Relaxed structures from a DFT study of Cl at the Σ5 (001) twist grain boundary in fcc Ir

They can include metastable forms and reference structures, such as a clean host or a free molecule. Learned potentials proposed many of the starting structures, and made any amorphous part.

A periodic cell (1 Cl and 139 Ir atoms), relaxed in r2SCAN with the first 20 atoms held:
140
Lattice="6.0794 6.0794 0 -6.0794 6.0794 0 -1.2228 -2.4329 27.4378" pbc="T T T"
Ir -0.001 0.001 0.864
Ir -0.001 6.08 0.864
Ir -1.23 2.445 1.172
Ir 1.23 3.635 1.172
Ir -2.444 4.85 1.172
Ir 3.635 4.849 1.172
Ir -3.634 7.31 1.171
Ir 2.445 7.31 1.171
Ir -1.23 8.524 1.172
Ir 1.23 9.714 1.172
Ir -1.815 -0.624 26.271
Ir -0.621 1.839 26.271
Ir -3.026 3.052 26.274
Ir 3.053 3.052 26.274
Ir -5.492 4.243 26.271
Ir 0.587 4.243 26.271
Ir -1.815 5.455 26.271
Ir -0.621 7.919 26.271
Ir -4.259 6.686 26.572
Ir 1.82 6.686 26.572
Ir 0.607 1.809 2.996
Ir -3.039 3.04 3.037
Ir 3.04 3.04 3.036
Ir -0.603 4.269 2.998
Ir -4.267 5.473 2.998
Ir 1.813 5.473 2.998
Ir -1.809 6.685 2.998
Ir 4.271 6.685 2.998
Ir 0.606 7.888 2.997
Ir -0.604 10.348 2.997
Ir 0.002 0 4.935
Ir -1.201 2.435 4.932
Ir 1.207 3.645 4.932
Ir -2.434 4.876 4.932
Ir 3.648 4.874 4.931
Ir 0.002 6.079 4.935
Ir -3.643 7.284 4.931
Ir 2.438 7.282 4.933
Ir -1.204 8.513 4.932
Ir 1.205 9.723 4.932
Ir -3.037 3.039 6.85
Ir -0.62 4.262 6.848
Ir -4.261 5.457 6.849
Ir 4.265 6.7 6.848
Ir 0.625 7.896 6.848
Ir 0.628 1.821 6.854
Ir 3.042 3.038 6.855
Ir 1.824 5.454 6.854
Ir -1.819 6.703 6.853
Ir -0.622 10.336 6.854
Ir 0.003 -0.001 8.768
Ir -1.206 2.435 8.768
Ir 1.212 3.642 8.777
Ir -2.432 4.869 8.768
Ir 3.647 4.869 8.777
Ir 0.002 6.078 8.768
Ir -3.641 7.288 8.777
Ir 2.437 7.287 8.767
Ir -1.206 8.514 8.778
Ir 1.212 9.722 8.768
Ir -1.819 0.606 10.706
Ir 0.586 1.8 10.696
Ir -3.036 3.038 10.67
Ir 3.043 3.038 10.69
Ir -0.605 4.258 10.707
Ir -4.255 5.471 10.707
Ir 1.805 5.497 10.693
Ir -1.799 6.66 10.693
Ir 0.612 7.9 10.707
Ir -0.579 10.357 10.695
Ir 1.163 3.669 12.512
Ir 3.671 4.918 12.512
Ir -3.663 7.239 12.515
Ir -1.156 8.489 12.511
Ir -1.233 2.444 12.552
Ir -4.838 3.633 12.553
Ir -2.444 4.839 12.554
Ir 2.452 7.316 12.556
Ir 0.005 -0.003 12.881
Ir 0.006 6.077 12.884
Cl 3.038 3.042 13.991
Ir -3.046 3.039 14.603
Ir -0.58 1.833 14.911
Ir -5.516 4.246 14.908
Ir 0.531 4.278 14.897
Ir -1.836 5.509 14.906
Ir 4.274 5.543 14.895
Ir -4.288 6.617 14.894
Ir 1.822 6.651 14.904
Ir -0.55 7.881 14.9
Ir -2.437 1.225 16.743
Ir 1.23 2.435 16.735
Ir -1.237 3.65 16.74
Ir 2.428 4.849 16.738
Ir -3.659 4.853 16.744
Ir -2.444 7.31 16.738
Ir 1.224 8.508 16.743
Ir -1.24 9.723 16.734
Ir -0.006 0.001 16.773
Ir -0.006 6.082 16.774
Ir -1.843 -0.609 18.666
Ir -0.619 1.829 18.674
Ir -3.047 3.039 18.675
Ir 3.032 3.039 18.653
Ir 0.604 4.245 18.666
Ir -5.473 4.25 18.674
Ir -1.837 5.467 18.674
Ir -4.251 6.689 18.673
Ir 1.824 6.693 18.681
Ir -0.616 7.913 18.667
Ir -0.005 -0.008 20.594
Ir -2.426 1.225 20.589
Ir -4.875 2.416 20.589
Ir 1.203 2.423 20.589
Ir -1.223 3.661 20.582
Ir -3.66 4.864 20.589
Ir 2.426 4.864 20.589
Ir -0.005 6.072 20.594
Ir -2.432 7.304 20.589
Ir -1.223 9.734 20.582
Ir -1.826 -0.597 22.51
Ir -0.615 1.815 22.51
Ir -3.056 3.044 22.503
Ir 3.024 3.043 22.501
Ir -5.465 4.25 22.51
Ir 0.614 4.252 22.509
Ir -1.828 5.483 22.509
Ir -4.261 6.687 22.514
Ir 1.821 6.687 22.514
Ir -0.615 7.893 22.509
Ir -2.449 1.215 24.446
Ir -4.864 2.421 24.444
Ir 1.214 2.424 24.443
Ir -1.222 3.647 24.403
Ir -3.653 4.873 24.443
Ir 2.429 4.874 24.442
Ir -2.451 7.295 24.445
Ir -1.221 9.724 24.402
Ir 0.008 0.002 24.451
Ir 0.008 6.081 24.451

A periodic cell (1 Cl and 139 Ir atoms), relaxed in r2SCAN with the first 20 atoms held:
140
Lattice="6.0794 6.0794 0 -6.0794 6.0794 0 -1.2228 -2.4329 27.4378" pbc="T T T"
Ir -0.001 0.001 0.864
Ir -0.001 6.08 0.864
Ir -1.23 2.445 1.172
Ir 1.23 3.635 1.172
Ir -2.444 4.85 1.172
Ir 3.635 4.849 1.172
Ir -3.634 7.31 1.171
Ir 2.445 7.31 1.171
Ir -1.23 8.524 1.172
Ir 1.23 9.714 1.172
Ir -1.815 -0.624 26.271
Ir -0.621 1.839 26.271
Ir -3.026 3.052 26.274
Ir 3.053 3.052 26.274
Ir -5.492 4.243 26.271
Ir 0.587 4.243 26.271
Ir -1.815 5.455 26.271
Ir -0.621 7.919 26.271
Ir -4.259 6.686 26.572
Ir 1.82 6.686 26.572
Ir 0.606 1.811 2.999
Ir -3.04 3.04 3.039
Ir 3.04 3.04 3.035
Ir -0.605 4.266 3.001
Ir -4.265 5.472 3.001
Ir 1.813 5.475 3
Ir -1.811 6.685 3
Ir 4.267 6.687 3.001
Ir 0.607 7.893 3.001
Ir -0.604 10.348 2.999
Ir 0.001 0.001 4.935
Ir -1.205 2.425 4.942
Ir 1.208 3.644 4.934
Ir -2.424 4.874 4.942
Ir 3.645 4.873 4.934
Ir 0.001 6.08 4.935
Ir -3.643 7.286 4.934
Ir 2.426 7.285 4.942
Ir -1.206 8.516 4.934
Ir 1.206 9.735 4.942
Ir 0.632 1.822 6.859
Ir -3.039 3.04 6.855
Ir 3.041 3.04 6.891
Ir -0.622 4.26 6.852
Ir 1.823 5.449 6.858
Ir -4.259 5.456 6.851
Ir -1.82 6.71 6.858
Ir 4.261 6.703 6.85
Ir 0.624 7.9 6.851
Ir -0.63 10.338 6.859
Ir 0.001 0 8.775
Ir -1.204 2.425 8.77
Ir 1.205 3.642 8.777
Ir -2.426 4.875 8.77
Ir 3.642 4.875 8.777
Ir 0.001 6.08 8.775
Ir -3.641 7.283 8.776
Ir 2.427 7.285 8.77
Ir -1.202 8.517 8.777
Ir 1.206 9.734 8.77
Ir -1.848 0.588 10.698
Ir 0.543 1.772 10.703
Ir -3.038 3.04 10.672
Ir -0.586 4.233 10.698
Ir -4.229 5.492 10.698
Ir 1.773 5.536 10.702
Ir -1.771 6.623 10.702
Ir 0.589 7.927 10.698
Ir -0.541 10.388 10.702
Cl 3.041 3.038 11.198
Ir -1.24 2.442 12.554
Ir -4.834 3.639 12.553
Ir 1.194 3.647 12.573
Ir -2.443 4.835 12.555
Ir 3.645 4.884 12.572
Ir -3.639 7.274 12.573
Ir 2.447 7.324 12.556
Ir -1.187 8.514 12.574
Ir 0.004 -0.001 12.861
Ir 0.004 6.079 12.862
Ir -3.045 3.04 14.596
Ir 3.035 3.04 14.58
Ir -0.609 1.809 14.898
Ir -5.483 4.268 14.897
Ir 0.577 4.277 14.906
Ir -1.811 5.478 14.895
Ir 4.273 5.5 14.902
Ir -4.283 6.66 14.9
Ir 1.802 6.682 14.894
Ir -0.588 7.881 14.908
Ir -2.437 1.226 16.733
Ir 1.225 2.434 16.716
Ir -1.234 3.648 16.729
Ir -3.655 4.852 16.733
Ir 2.428 4.855 16.72
Ir -2.441 7.302 16.72
Ir 1.226 8.51 16.732
Ir -1.233 9.724 16.714
Ir -0.004 0.002 16.769
Ir -0.004 6.08 16.771
Ir -1.841 -0.607 18.664
Ir -0.609 1.832 18.663
Ir -3.045 3.039 18.662
Ir 3.034 3.039 18.655
Ir -5.479 4.245 18.664
Ir 0.604 4.243 18.664
Ir -1.84 5.475 18.664
Ir -4.248 6.686 18.671
Ir 1.83 6.683 18.671
Ir -0.612 7.915 18.664
Ir -0.003 -0.008 20.591
Ir -2.429 1.224 20.585
Ir -4.875 2.422 20.585
Ir 1.206 2.422 20.585
Ir -1.221 3.656 20.578
Ir -3.653 4.864 20.585
Ir 2.428 4.862 20.584
Ir -0.003 6.072 20.591
Ir -2.43 7.305 20.584
Ir -1.222 9.734 20.578
Ir -1.826 -0.597 22.506
Ir -0.615 1.814 22.507
Ir -3.055 3.042 22.499
Ir 3.025 3.043 22.501
Ir -5.464 4.252 22.507
Ir 0.616 4.252 22.506
Ir -1.826 5.482 22.506
Ir -4.258 6.688 22.511
Ir 1.82 6.687 22.51
Ir -0.615 7.893 22.507
Ir 0.008 0.001 24.447
Ir -2.449 1.215 24.445
Ir -4.865 2.423 24.442
Ir 1.215 2.423 24.443
Ir -1.221 3.646 24.401
Ir -3.651 4.872 24.441
Ir 2.428 4.873 24.441
Ir 0.008 6.081 24.447
Ir -2.45 7.294 24.445
Ir -1.221 9.725 24.401

A periodic cell (1 Cl and 140 Ir atoms), relaxed in r2SCAN with the first 20 atoms held:
141
Lattice="6.0794 6.0794 0 -6.0794 6.0794 0 -1.2228 -2.4329 27.4378" pbc="T T T"
Ir -0.001 0.001 0.864
Ir -0.001 6.08 0.864
Ir -1.23 2.445 1.172
Ir 1.23 3.635 1.172
Ir -2.444 4.85 1.172
Ir 3.635 4.849 1.172
Ir -3.634 7.31 1.171
Ir 2.445 7.31 1.171
Ir -1.23 8.524 1.172
Ir 1.23 9.714 1.172
Ir -1.815 -0.624 26.271
Ir -0.621 1.839 26.271
Ir -3.026 3.052 26.274
Ir 3.053 3.052 26.274
Ir -5.492 4.243 26.271
Ir 0.587 4.243 26.271
Ir -1.815 5.455 26.271
Ir -0.621 7.919 26.271
Ir -4.259 6.686 26.572
Ir 1.82 6.686 26.572
Ir 0.613 1.82 2.988
Ir -3.031 3.049 3.026
Ir 3.047 3.049 3.025
Ir -0.595 4.283 2.986
Ir -4.259 5.484 2.99
Ir 1.819 5.485 2.989
Ir -1.8 6.695 2.986
Ir 4.279 6.694 2.985
Ir 0.614 7.901 2.985
Ir -0.596 10.36 2.985
Ir 0.019 0.023 4.916
Ir -1.187 2.456 4.916
Ir 1.221 3.664 4.912
Ir -2.419 4.895 4.912
Ir 3.665 4.896 4.91
Ir 0.016 6.101 4.916
Ir -3.626 7.304 4.913
Ir 2.452 7.304 4.912
Ir -1.188 8.535 4.916
Ir 1.219 9.745 4.914
Ir 0.649 1.85 6.825
Ir -3.019 3.07 6.822
Ir 3.069 3.067 6.824
Ir -0.599 4.293 6.827
Ir -4.235 5.485 6.827
Ir 1.848 5.487 6.819
Ir -1.797 6.732 6.826
Ir 4.285 6.735 6.821
Ir 0.646 7.927 6.822
Ir -0.597 10.369 6.823
Ir 0.031 0.04 8.736
Ir -1.177 2.481 8.725
Ir -4.843 3.681 8.743
Ir 1.261 3.676 8.719
Ir -2.408 4.914 8.742
Ir 3.681 4.926 8.725
Ir 0.032 6.11 8.732
Ir -3.61 7.325 8.745
Ir 2.458 7.33 8.733
Ir -1.168 8.551 8.745
Ir -1.786 0.676 10.646
Ir 0.622 1.876 10.65
Ir -2.998 3.075 10.627
Ir 3.09 3.107 10.623
Ir -0.545 4.309 10.643
Ir -4.239 5.519 10.653
Ir 1.846 5.531 10.661
Ir -1.748 6.733 10.655
Ir 0.653 7.935 10.671
Ir -0.562 10.395 10.655
Ir -2.326 4.877 12.449
Ir -3.614 7.391 12.414
Ir -1.184 2.495 12.499
Ir -4.826 3.694 12.524
Ir 1.268 3.677 12.494
Ir 3.677 4.946 12.456
Ir 2.471 7.35 12.528
Ir -1.167 8.567 12.506
Ir -0.07 0.096 12.788
Ir 0.052 6.097 12.843
Ir -4.014 5.583 14.167
Ir 3.201 3.296 14.379
Ir -3.115 3.044 14.568
Ir -0.744 1.845 14.889
Ir -5.744 4.074 14.926
Ir 0.654 4.206 14.891
Ir -1.629 5.364 14.904
Ir 4.265 5.551 14.905
Ir 1.794 6.66 14.887
Ir -0.635 7.776 14.903
Cl -3.877 7.578 15.209
Ir -3.692 4.796 16.748
Ir -0.073 -0.044 16.791
Ir -2.473 1.197 16.759
Ir -1.263 3.613 16.806
Ir 2.404 4.812 16.762
Ir 0.027 6.007 16.811
Ir 1.176 8.456 16.759
Ir -1.323 9.657 16.768
Ir 1.03 2.433 16.877
Ir -2.352 7.158 16.853
Ir -0.67 1.771 18.739
Ir -3.08 2.993 18.695
Ir 2.984 2.992 18.702
Ir -5.491 4.215 18.667
Ir 0.576 4.223 18.736
Ir -1.87 5.417 18.726
Ir 4.201 5.424 18.685
Ir -4.291 6.636 18.694
Ir 1.808 6.656 18.719
Ir -0.627 7.875 18.7
Ir -0.025 -0.043 20.626
Ir -2.461 1.201 20.626
Ir -4.896 2.397 20.613
Ir 1.18 2.384 20.624
Ir -1.246 3.621 20.622
Ir -3.679 4.833 20.618
Ir 2.415 4.834 20.61
Ir -0.034 6.048 20.623
Ir -2.457 7.28 20.617
Ir -1.237 9.706 20.592
Ir -1.842 -0.619 22.526
Ir -0.628 1.788 22.537
Ir -3.069 3.022 22.53
Ir 3.009 3.026 22.522
Ir -5.481 4.228 22.524
Ir 0.599 4.231 22.528
Ir -1.843 5.465 22.526
Ir -4.275 6.664 22.534
Ir 1.8 6.665 22.532
Ir -0.634 7.879 22.53
Ir -1.229 3.636 24.416
Ir -1.229 9.717 24.416
Ir 0.003 -0.009 24.462
Ir -2.46 1.204 24.459
Ir -4.873 2.409 24.456
Ir 1.209 2.411 24.455
Ir -3.66 4.862 24.453
Ir 2.42 4.864 24.451
Ir -0.001 6.071 24.459
Ir -2.461 7.284 24.457

A periodic cell (1 Cl and 139 Ir atoms), relaxed in r2SCAN with the first 20 atoms held:
140
Lattice="6.0794 6.0794 0 -6.0794 6.0794 0 -1.2228 -2.4329 27.4378" pbc="T T T"
Ir -0.001 0.001 0.864
Ir -0.001 6.08 0.864
Ir -1.23 2.445 1.172
Ir 1.23 3.635 1.172
Ir -2.444 4.85 1.172
Ir 3.635 4.849 1.172
Ir -3.634 7.31 1.171
Ir 2.445 7.31 1.171
Ir -1.23 8.524 1.172
Ir 1.23 9.714 1.172
Ir -1.815 -0.624 26.271
Ir -0.621 1.839 26.271
Ir -3.026 3.052 26.274
Ir 3.053 3.052 26.274
Ir -5.492 4.243 26.271
Ir 0.587 4.243 26.271
Ir -1.815 5.455 26.271
Ir -0.621 7.919 26.271
Ir -4.259 6.686 26.572
Ir 1.82 6.686 26.572
Ir 0.611 1.81 3.001
Ir -3.038 3.037 3.038
Ir 3.043 3.042 3.038
Ir -0.604 4.265 3.001
Ir -4.263 5.471 3.001
Ir 1.813 5.472 3.001
Ir -1.807 6.685 2.993
Ir 4.272 6.685 2.993
Ir 0.606 7.889 3
Ir -0.6 10.348 3
Ir 0.006 -0.001 4.936
Ir -1.199 2.435 4.936
Ir 1.21 3.644 4.936
Ir -2.43 4.873 4.935
Ir 3.652 4.875 4.936
Ir 0.005 6.079 4.937
Ir -3.64 7.282 4.935
Ir 2.441 7.281 4.932
Ir -1.201 8.515 4.935
Ir 1.21 9.721 4.935
Ir 4.266 6.7 6.849
Ir 0.629 1.821 6.854
Ir -3.033 3.025 6.862
Ir 3.046 3.04 6.856
Ir -0.617 4.257 6.855
Ir -4.237 5.454 6.858
Ir 1.826 5.454 6.855
Ir -1.816 6.701 6.85
Ir 0.616 7.9 6.857
Ir -0.611 10.348 6.862
Ir 0.01 -0.008 8.771
Ir -1.187 2.432 8.785
Ir 1.209 3.641 8.805
Ir -2.425 4.873 8.779
Ir 3.647 4.876 8.778
Ir 0.01 6.066 8.774
Ir -3.64 7.285 8.782
Ir 2.447 7.295 8.761
Ir -1.189 8.502 8.768
Ir 1.217 9.727 8.767
Ir 3.06 3.027 10.637
Ir -1.805 0.614 10.707
Ir 0.612 1.808 10.706
Ir -3.036 3.027 10.667
Ir -0.58 4.25 10.732
Ir -4.255 5.471 10.71
Ir 1.807 5.487 10.682
Ir -1.785 6.678 10.713
Ir 0.612 7.886 10.71
Ir -0.587 10.346 10.694
Ir -4.842 3.639 12.543
Ir -2.423 4.829 12.531
Ir 3.68 4.874 12.496
Ir -3.606 7.252 12.531
Ir 2.441 7.294 12.543
Ir -1.222 8.536 12.54
Ir -1.258 2.436 12.553
Ir -0.028 6.157 12.8
Ir 0.004 0.012 12.852
Cl 1.69 3.641 13.139
Ir -3.071 3.044 14.59
Ir 3.186 2.947 14.752
Ir 0.447 4.337 14.848
Ir -0.624 1.818 14.888
Ir -5.485 4.269 14.891
Ir -1.857 5.503 14.889
Ir 4.27 5.492 14.88
Ir -4.302 6.675 14.88
Ir 1.794 6.683 14.889
Ir -0.574 7.873 14.91
Ir -2.457 1.227 16.724
Ir 1.207 2.434 16.722
Ir -1.248 3.646 16.733
Ir -3.661 4.859 16.737
Ir 2.419 4.859 16.719
Ir -2.447 7.3 16.748
Ir 1.223 8.518 16.733
Ir -1.228 9.734 16.736
Ir -0.015 0.003 16.764
Ir -0.009 6.074 16.776
Ir -1.849 -0.606 18.659
Ir -0.621 1.836 18.658
Ir -3.056 3.04 18.667
Ir 3.023 3.046 18.661
Ir -5.48 4.248 18.669
Ir 0.595 4.244 18.661
Ir -1.845 5.472 18.671
Ir -4.257 6.687 18.667
Ir 1.819 6.683 18.669
Ir -0.619 7.917 18.669
Ir -0.013 -0.007 20.585
Ir -2.437 1.224 20.583
Ir -4.881 2.424 20.587
Ir 1.199 2.421 20.586
Ir -1.223 3.65 20.585
Ir -3.654 4.87 20.589
Ir 2.421 4.864 20.587
Ir -0.009 6.072 20.593
Ir -2.435 7.306 20.588
Ir -1.23 9.737 20.582
Ir -1.831 -0.597 22.508
Ir -0.619 1.814 22.508
Ir -3.059 3.043 22.501
Ir 3.02 3.043 22.501
Ir -5.467 4.253 22.507
Ir 0.612 4.253 22.508
Ir -1.831 5.482 22.506
Ir -4.264 6.688 22.512
Ir 1.817 6.688 22.513
Ir -0.617 7.895 22.507
Ir 0.005 0.001 24.446
Ir -2.451 1.215 24.446
Ir -4.867 2.422 24.442
Ir 1.213 2.422 24.442
Ir -1.223 3.645 24.402
Ir -3.654 4.875 24.442
Ir 2.426 4.872 24.441
Ir 0.005 6.081 24.446
Ir -2.451 7.296 24.445
Ir -1.223 9.725 24.402

A slab (1 Cl and 140 Ir atoms), relaxed in r2SCAN with the first 20 atoms held:
141
Lattice="6.0794 6.0794 0 -6.0794 6.0794 0 0 0 38.07" pbc="T T F"
Ir -0.622 1.843 17.868
Ir -3.026 3.053 17.868
Ir 3.053 3.053 17.868
Ir 0.588 4.247 17.868
Ir -1.816 5.457 17.868
Ir 4.263 5.458 17.868
Ir -0.622 7.922 17.868
Ir 0.588 10.327 17.868
Ir -4.258 6.689 18.172
Ir 1.821 6.69 18.172
Ir -1.219 3.65 19.899
Ir -1.219 9.73 19.899
Ir 0.013 1.208 20.204
Ir 2.418 2.418 20.204
Ir -4.856 4.882 20.204
Ir 1.223 4.883 20.204
Ir -2.451 6.092 20.204
Ir 3.628 6.093 20.204
Ir 0.013 7.287 20.204
Ir 2.418 8.497 20.204
Cl 2.429 7.906 4.522
Ir -3.008 3.115 6.418
Ir 1.789 6.616 6.417
Ir -0.57 1.821 6.509
Ir 3.035 3.037 6.509
Ir 0.605 4.238 6.498
Ir -1.824 5.492 6.497
Ir 4.278 5.451 6.507
Ir -4.253 6.696 6.507
Ir -0.647 7.911 6.508
Ir 0.583 10.357 6.508
Ir 0.002 0.006 8.331
Ir 1.217 2.441 8.334
Ir -1.232 3.644 8.298
Ir -3.648 4.848 8.304
Ir 2.426 4.884 8.305
Ir 0.013 6.09 8.3
Ir -2.434 7.288 8.334
Ir 3.642 7.299 8.291
Ir 1.221 8.509 8.292
Ir -1.221 9.727 8.329
Ir -0.617 1.826 10.244
Ir 4.247 5.478 10.245
Ir -0.602 7.904 10.244
Ir 3.038 9.118 10.248
Ir 0.614 10.334 10.245
Ir 3.037 3.04 10.256
Ir 0.607 4.261 10.254
Ir -1.826 5.471 10.255
Ir -4.256 6.691 10.262
Ir 1.823 6.692 10.255
Ir 1.203 2.429 12.18
Ir -1.218 3.649 12.172
Ir -3.642 4.866 12.18
Ir 2.436 4.868 12.18
Ir 0 6.075 12.18
Ir -2.431 7.308 12.18
Ir 3.644 7.305 12.181
Ir 1.208 8.512 12.181
Ir -1.216 9.733 12.17
Ir -0.002 12.15 12.178
Ir -0.614 1.814 14.098
Ir 3.027 3.045 14.096
Ir 0.616 4.252 14.094
Ir -1.823 5.486 14.095
Ir 4.254 5.482 14.096
Ir -4.258 6.69 14.101
Ir 1.821 6.688 14.102
Ir -0.611 7.898 14.098
Ir 3.027 9.125 14.097
Ir 0.618 10.336 14.096
Ir 1.215 2.424 16.035
Ir -1.218 3.65 15.995
Ir -3.651 4.877 16.035
Ir 2.427 4.877 16.036
Ir -6.071 6.083 16.036
Ir 0.009 6.083 16.037
Ir -2.446 7.296 16.036
Ir 3.634 7.296 16.036
Ir 1.214 8.504 16.036
Ir -1.219 9.73 15.995
Ir -1.825 1.838 22.036
Ir 0.595 3.043 22.036
Ir -3.033 4.258 22.036
Ir 3.047 4.258 22.036
Ir -0.613 5.462 22.036
Ir -1.825 7.918 22.035
Ir 0.595 9.122 22.036
Ir -0.613 11.542 22.035
Ir -4.259 6.69 22.077
Ir 1.821 6.69 22.077
Ir -0.014 1.216 23.976
Ir 2.427 2.445 23.975
Ir -1.219 3.65 23.971
Ir 1.215 4.856 23.975
Ir -2.424 6.085 23.976
Ir 3.655 6.085 23.976
Ir -0.014 7.295 23.976
Ir 2.427 8.524 23.975
Ir -1.219 9.73 23.971
Ir 1.215 10.935 23.975
Ir 0.604 3.035 25.89
Ir -3.041 4.265 25.89
Ir 3.038 4.266 25.89
Ir -0.604 5.473 25.891
Ir -4.258 6.69 25.899
Ir 1.821 6.69 25.899
Ir -1.834 7.907 25.891
Ir 4.246 7.907 25.891
Ir 0.604 9.115 25.89
Ir -0.604 11.552 25.891
Ir -0.003 1.219 27.821
Ir 2.429 2.435 27.82
Ir -1.219 3.65 27.814
Ir -4.867 4.866 27.82
Ir 1.213 4.866 27.82
Ir -2.434 6.082 27.821
Ir 3.645 6.082 27.821
Ir -0.003 7.298 27.821
Ir 2.429 8.514 27.82
Ir -1.219 9.73 27.814
Ir -1.824 1.827 29.759
Ir 0.605 3.044 29.759
Ir -3.042 4.256 29.759
Ir 3.038 4.256 29.759
Ir -0.613 5.474 29.759
Ir 5.467 5.474 29.759
Ir -4.258 6.69 29.761
Ir 1.821 6.69 29.761
Ir -1.824 7.906 29.759
Ir 0.605 9.124 29.759
Ir -0.002 1.218 31.576
Ir 2.428 2.434 31.575
Ir -1.219 3.65 31.577
Ir -4.865 4.866 31.575
Ir 1.214 4.866 31.575
Ir -2.435 6.083 31.576
Ir 3.644 6.083 31.576
Ir -0.002 7.298 31.576
Ir 2.428 8.514 31.575
Ir -1.219 9.73 31.577

A slab (1 Cl and 139 Ir atoms), relaxed in r2SCAN with the first 20 atoms held:
140
Lattice="6.0794 6.0794 0 -6.0794 6.0794 0 0 0 38.07" pbc="T T F"
Ir -0.622 1.843 17.868
Ir -3.026 3.053 17.868
Ir 3.053 3.053 17.868
Ir 0.588 4.247 17.868
Ir -1.816 5.457 17.868
Ir 4.263 5.458 17.868
Ir -0.622 7.922 17.868
Ir 0.588 10.327 17.868
Ir -4.258 6.689 18.172
Ir 1.821 6.69 18.172
Ir -1.219 3.65 19.899
Ir -1.219 9.73 19.899
Ir 0.013 1.208 20.204
Ir 2.418 2.418 20.204
Ir -4.856 4.882 20.204
Ir 1.223 4.883 20.204
Ir -2.451 6.092 20.204
Ir 3.628 6.093 20.204
Ir 0.013 7.287 20.204
Ir 2.418 8.497 20.204
Cl 5.995 6.034 4.914
Ir -0.641 1.849 6.493
Ir -3.057 3.071 6.515
Ir 3.038 3.067 6.523
Ir 0.631 4.245 6.515
Ir -1.778 5.459 6.521
Ir 4.208 5.48 6.499
Ir 1.795 6.698 6.52
Ir -0.643 7.872 6.521
Ir 0.613 10.301 6.485
Ir 1.232 2.396 8.296
Ir -1.202 3.618 8.308
Ir -3.663 4.91 8.289
Ir 2.455 4.874 8.319
Ir -6.052 6.095 8.319
Ir -0.007 6.073 8.346
Ir -2.482 7.275 8.284
Ir 3.638 7.305 8.338
Ir 1.197 8.55 8.309
Ir -1.218 9.727 8.33
Ir -0.606 1.825 10.248
Ir 3.034 3.037 10.243
Ir -4.26 6.689 10.24
Ir -0.61 7.906 10.247
Ir 3.036 9.12 10.247
Ir 0.602 10.345 10.248
Ir 0.59 4.253 10.257
Ir -1.841 5.478 10.252
Ir 4.25 5.474 10.258
Ir 1.82 6.676 10.251
Ir 1.203 2.432 12.179
Ir -1.229 3.648 12.176
Ir -3.651 4.865 12.18
Ir 2.444 4.867 12.175
Ir -0.002 6.062 12.168
Ir 6.076 6.077 12.181
Ir -2.44 7.303 12.177
Ir 3.638 7.316 12.175
Ir 1.192 8.507 12.171
Ir -1.22 9.729 12.17
Ir -0.616 1.818 14.099
Ir 3.027 3.045 14.088
Ir 0.616 4.253 14.097
Ir -1.827 5.483 14.097
Ir 4.253 5.485 14.097
Ir -4.261 6.691 14.103
Ir 1.819 6.688 14.097
Ir -0.614 7.893 14.095
Ir 3.021 9.125 14.092
Ir 0.612 10.332 14.098
Ir 1.214 2.425 16.033
Ir -1.221 3.65 15.999
Ir -3.654 4.876 16.035
Ir 2.428 4.878 16.035
Ir -6.073 6.083 16.035
Ir 0.007 6.081 16.033
Ir -2.446 7.298 16.036
Ir 3.631 7.298 16.035
Ir 1.213 8.502 16.034
Ir -1.221 9.729 15.998
Ir -1.825 1.838 22.036
Ir 0.595 3.042 22.037
Ir -3.033 4.258 22.036
Ir 3.046 4.258 22.037
Ir -0.613 5.462 22.037
Ir -1.825 7.917 22.036
Ir 0.595 9.122 22.037
Ir -0.613 11.542 22.037
Ir -4.259 6.69 22.077
Ir 1.821 6.69 22.078
Ir -0.014 1.215 23.977
Ir 2.427 2.444 23.977
Ir -1.219 3.65 23.972
Ir 1.215 4.856 23.977
Ir -2.424 6.085 23.977
Ir 3.655 6.085 23.977
Ir -0.014 7.295 23.977
Ir 2.427 8.524 23.977
Ir -1.219 9.729 23.972
Ir 1.215 10.935 23.977
Ir 0.604 3.035 25.892
Ir -3.041 4.265 25.892
Ir 3.038 4.265 25.892
Ir -0.604 5.472 25.893
Ir -4.258 6.69 25.901
Ir 1.821 6.69 25.901
Ir -1.834 7.907 25.893
Ir 4.246 7.907 25.893
Ir 0.604 9.114 25.892
Ir -0.604 11.552 25.893
Ir -0.003 1.218 27.823
Ir 2.43 2.434 27.822
Ir -1.219 3.65 27.817
Ir -4.867 4.865 27.822
Ir 1.213 4.865 27.823
Ir -2.434 6.081 27.823
Ir 3.645 6.081 27.823
Ir -0.003 7.298 27.823
Ir 2.43 8.514 27.823
Ir -1.218 9.729 27.817
Ir -1.824 1.826 29.762
Ir 0.605 3.044 29.762
Ir -3.042 4.256 29.762
Ir 3.038 4.256 29.762
Ir -0.613 5.473 29.762
Ir 5.467 5.473 29.762
Ir -4.258 6.689 29.764
Ir 1.821 6.689 29.764
Ir -1.824 7.906 29.762
Ir 0.605 9.123 29.762
Ir -0.002 1.218 31.579
Ir 2.429 2.434 31.578
Ir -1.218 3.65 31.58
Ir -4.865 4.866 31.578
Ir 1.214 4.866 31.578
Ir -2.435 6.082 31.579
Ir 3.644 6.082 31.579
Ir -0.002 7.297 31.578
Ir 2.429 8.513 31.578
Ir -1.218 9.729 31.58
